Relaxed structures from a DFT study of interstitial F in amorphous In-Ga-Zn oxide (In:Ga:Zn = 2:1:3)

They can include metastable forms and reference structures, such as a clean host or a free molecule. Learned potentials proposed many of the starting structures, and made any amorphous part.

A periodic cell (FGa12In24O90Zn36, charge -1), relaxed in r2SCAN:
163
Lattice="12.5601 0 0 0 12.5601 0 0 0 12.5601" pbc="T T T"
O 3.146 0.56 0.06
O 0.004 1.362 0.23
Zn 10.579 5.135 0.253
O 0.923 11.016 0.291
O 5.639 2.229 0.425
In 8.553 2.613 0.436
Zn 2.909 8.272 0.378
In 9.168 9.712 0.412
Ga 6.082 0.452 0.665
O 8.716 4.802 0.655
In 3.53 2.507 1.018
O 7.812 0.685 1.107
Zn 12.285 7.793 1.07
O 10.258 11.627 1.071
O 7.065 9.909 1.195
In 3.098 11.27 1.299
O 10.262 1.729 1.381
O 6.677 6.515 1.443
O 1.443 3.23 1.458
O 3.673 4.878 1.504
O 11.835 5.955 1.473
In 1.564 5.398 1.721
O 1.661 7.546 1.7
Zn 12.144 11.174 1.765
O 5.228 11.9 1.842
Ga 9.182 0.199 2.248
Zn 7.418 8.137 2.245
O 9.303 8.737 2.248
In 12.361 2.091 2.26
Ga 7.694 5.116 2.301
Zn 4.98 5.961 2.36
O 12.22 9.283 2.397
O 7.928 3.224 2.458
O 3.406 9.567 2.654
O 2.582 12.55 2.808
O 4.362 2.264 2.947
Ga 6.442 10.798 2.859
O 12.242 0.111 2.955
Zn 10.884 5.646 3.139
O 8.952 6.069 3.197
Zn 6.141 2.978 3.301
O 11.335 3.695 3.395
Ga 10.701 8.863 3.413
In 1.554 9.015 3.42
O 8.071 11.557 3.363
Zn 4.312 0.364 3.478
O 6.181 4.919 3.611
Zn 9.457 3.01 3.788
O 1.67 4.868 3.829
O 6.464 9.127 3.77
O 9.506 1.016 3.926
Zn 2.881 3.23 3.869
O 4.233 6.839 3.972
O 1.216 2.151 4.123
Zn 4.524 8.8 4.064
O 11.045 7.268 4.282
Zn 10.919 12.255 4.328
O 5.583 11.877 4.421
In 1.322 0.036 4.495
O 10.605 10.354 4.474
O 1.045 10.567 4.625
Zn 2.498 6.293 4.762
Zn 8.756 10.281 4.832
O 7.037 2.406 4.932
In 7.429 0.334 5.115
In 0.188 3.715 5.07
In 8.737 6.434 5.192
O 1.607 7.916 5.244
O 4.043 3.524 5.437
O 9.261 4.295 5.374
In 5.157 5.501 5.427
Zn 12.311 7.453 5.735
O 8.717 8.51 5.705
O 12.027 12.41 5.901
O 2.9 0.224 5.961
O 4.6 9.232 6.026
O 6.79 6.645 6.149
O 12.332 5.548 6.205
Zn 12.512 10.48 6.208
O 7.615 11.034 6.226
Zn 4.736 11.836 6.205
Zn 5.583 2.67 6.278
In 6.688 8.912 6.276
Zn 8.318 2.88 6.377
Zn 2.976 2.16 6.527
O 11.455 2.803 6.483
O 3.288 6.126 6.61
O 5.884 0.881 6.732
O 8.839 1.017 6.656
Zn 10.737 1.027 6.685
O 1.477 3.375 6.884
O 11.662 8.825 6.964
In 10.543 4.588 7.155
In 2.968 8.45 7.177
O 5.798 4.347 7.348
O 9.379 6.335 7.286
Zn 9.832 8.293 7.348
O 1.621 10.144 7.549
In 1.359 5.37 7.643
Zn 8.32 11.972 7.781
In 7.415 5.607 8.034
O 8.659 3.761 8.147
In 2.458 12.071 8.098
Zn 4.177 5.024 8.167
O 4.636 11.583 8.193
O 3.25 1.551 8.317
In 0.243 2.397 8.349
O 7.095 9.211 8.305
O 0.493 0.273 8.395
O 1.502 7.34 8.426
F 5.103 6.71 8.487
Zn 0.315 8.897 8.517
O 10.131 11.449 8.471
Zn 5.574 0.802 8.617
O 12.037 4.421 8.729
O 10.775 1.624 8.84
Zn 5.445 10.021 8.911
O 3.798 8.926 9.128
O 7.556 0.486 9.22
Ga 11.472 12.502 9.242
O 2.656 4.799 9.273
O 9.552 8.518 9.295
In 8.857 2.168 9.573
Zn 3.096 2.774 9.792
O 7.248 6.626 9.797
Ga 10.154 10.183 9.782
O 11.993 9.912 9.875
Ga 7.729 8.446 9.984
O 5.07 1.893 10.168
Zn 4.911 7.606 10.223
O 1.175 2.135 10.281
Ga 11.382 5.093 10.301
O 2.67 11.807 10.27
O 12.132 6.767 10.365
In 1.685 6.752 10.529
Zn 2.986 9.903 10.571
O 6.097 9.115 10.681
O 9.749 5.696 10.921
Zn 4.262 0.252 10.987
Zn 10.385 7.575 10.958
O 11.749 12.165 11.034
Zn 7.913 12.271 10.987
O 7.737 3.16 11.085
O 8.923 10.626 11.072
Ga 5.888 3.083 11.31
O 1.548 8.753 11.35
O 9.355 1.104 11.413
In 1.252 0.265 11.496
O 5.731 4.89 11.534
O 3.629 7.025 11.518
Ga 0.082 9.853 11.61
O 6.018 12.036 11.64
O 3.229 3.335 11.687
O 11.494 3.843 11.659
In 7.656 5.887 11.731
O 8.484 7.974 11.777
In 0.944 3.388 11.924
Zn 3.849 5.181 12.088
O 1.458 5.423 12.138
O 11.221 8.873 12.348
Zn 5.813 10.067 12.313
Ga 10.845 0.605 12.417
O 3.85 9.933 12.41

A periodic cell (FGa12In24O90Zn36, charge -1), relaxed in HSE06:
163
Lattice="12.5601 0 0 0 12.5601 0 0 0 12.5601" pbc="T T T"
O 3.133 0.561 0.077
O 0.002 1.362 0.24
Zn 10.585 5.125 0.251
O 0.915 11.013 0.282
O 5.624 2.217 0.414
In 8.56 2.619 0.437
Zn 2.89 8.272 0.382
In 9.165 9.697 0.401
O 8.711 4.804 0.644
Ga 6.088 0.452 0.661
In 3.529 2.511 1.01
O 7.813 0.702 1.101
Zn 12.28 7.783 1.082
O 10.254 11.638 1.073
O 7.071 9.923 1.183
In 3.106 11.266 1.309
O 10.262 1.745 1.37
O 1.446 3.225 1.456
O 3.669 4.886 1.501
O 11.833 5.945 1.477
O 6.676 6.514 1.47
In 1.568 5.394 1.716
O 1.655 7.535 1.712
Zn 12.14 11.178 1.76
O 5.233 11.905 1.839
Ga 9.179 0.208 2.241
Zn 7.404 8.156 2.23
O 9.302 8.727 2.227
In 12.368 2.09 2.264
Ga 7.702 5.125 2.297
O 7.932 3.238 2.446
Zn 4.984 5.944 2.377
O 12.219 9.284 2.396
O 3.386 9.56 2.662
O 2.588 12.521 2.822
O 12.256 0.118 2.95
O 4.361 2.276 2.93
Ga 6.441 10.81 2.852
Zn 10.898 5.644 3.151
O 8.962 6.047 3.215
Zn 6.151 2.983 3.304
O 11.356 3.684 3.402
Ga 10.694 8.861 3.399
In 1.541 9.019 3.422
O 8.051 11.583 3.363
Zn 4.316 0.379 3.462
O 6.187 4.915 3.63
Zn 9.47 3 3.772
O 1.668 4.871 3.823
O 6.452 9.147 3.753
O 9.53 1.01 3.905
Zn 2.882 3.239 3.864
O 4.24 6.823 3.985
O 1.225 2.147 4.133
Zn 4.522 8.79 4.069
O 11.055 7.278 4.27
Zn 10.932 12.235 4.316
O 10.561 10.35 4.442
O 5.573 11.899 4.43
In 1.322 0.032 4.492
O 1.031 10.57 4.614
Zn 2.499 6.296 4.763
Zn 8.722 10.264 4.819
O 7.044 2.381 4.925
In 7.421 0.32 5.12
In 0.199 3.706 5.075
In 8.722 6.417 5.194
O 1.61 7.921 5.234
O 4.038 3.52 5.441
O 9.267 4.283 5.374
In 5.157 5.502 5.432
Zn 12.315 7.448 5.726
O 8.693 8.49 5.702
O 12.03 12.402 5.89
O 2.876 0.228 5.974
O 4.606 9.162 6.041
O 12.348 5.541 6.205
O 6.794 6.626 6.154
Zn 12.543 10.486 6.226
O 7.605 11.025 6.229
Zn 4.724 11.911 6.215
Zn 5.593 2.685 6.263
In 6.683 8.892 6.294
Zn 8.344 2.854 6.365
Zn 2.955 2.166 6.537
O 11.463 2.808 6.482
O 8.859 0.993 6.622
O 3.285 6.122 6.614
O 5.899 0.906 6.75
Zn 10.761 1.029 6.685
O 1.462 3.38 6.9
O 11.668 8.821 6.962
In 10.552 4.581 7.14
In 2.961 8.456 7.189
O 5.801 4.356 7.343
O 9.389 6.317 7.264
Zn 9.837 8.279 7.336
In 1.36 5.371 7.646
O 1.625 10.152 7.56
Zn 8.34 11.98 7.769
In 7.435 5.575 8.015
O 8.668 3.742 8.14
In 2.451 12.09 8.113
Zn 4.177 5.049 8.161
O 4.627 11.599 8.197
O 3.241 1.555 8.323
O 7.076 9.199 8.306
O 0.485 0.294 8.388
In 0.238 2.409 8.365
O 1.514 7.337 8.434
F 5.098 6.713 8.543
Zn 0.309 8.891 8.521
O 10.139 11.46 8.489
Zn 5.589 0.805 8.63
O 12.024 4.423 8.722
O 10.773 1.632 8.84
Zn 5.434 10.024 8.897
O 3.777 8.956 9.133
O 7.576 0.493 9.218
O 2.65 4.796 9.264
O 9.542 8.533 9.284
Ga 11.475 12.518 9.251
In 8.864 2.167 9.578
Zn 3.081 2.785 9.792
O 7.312 6.587 9.764
Ga 10.15 10.188 9.786
O 11.983 9.907 9.888
Ga 7.716 8.415 9.963
O 5.068 1.901 10.172
Zn 4.856 7.647 10.239
O 1.167 2.139 10.294
Ga 11.395 5.094 10.299
O 12.138 6.765 10.346
O 2.655 11.826 10.28
In 1.673 6.747 10.54
Zn 2.961 9.924 10.587
O 6.097 9.097 10.678
O 9.773 5.697 10.936
Zn 10.382 7.578 10.937
Zn 4.25 0.273 11.005
O 11.758 12.183 11.034
Zn 7.926 12.276 10.987
O 7.743 3.142 11.091
O 8.942 10.634 11.089
Ga 5.896 3.08 11.313
O 9.365 1.111 11.41
O 1.538 8.749 11.353
In 1.245 0.269 11.515
O 5.755 4.887 11.535
O 3.602 7.017 11.526
Ga 0.073 9.844 11.617
O 6.018 12.042 11.639
O 3.226 3.339 11.693
O 11.512 3.848 11.65
In 7.681 5.872 11.702
O 8.472 7.965 11.758
In 0.948 3.388 11.931
Zn 3.871 5.179 12.092
O 1.441 5.419 12.14
O 11.218 8.86 12.348
Zn 5.814 10.073 12.298
Ga 10.844 0.611 12.421
O 3.843 9.935 12.423
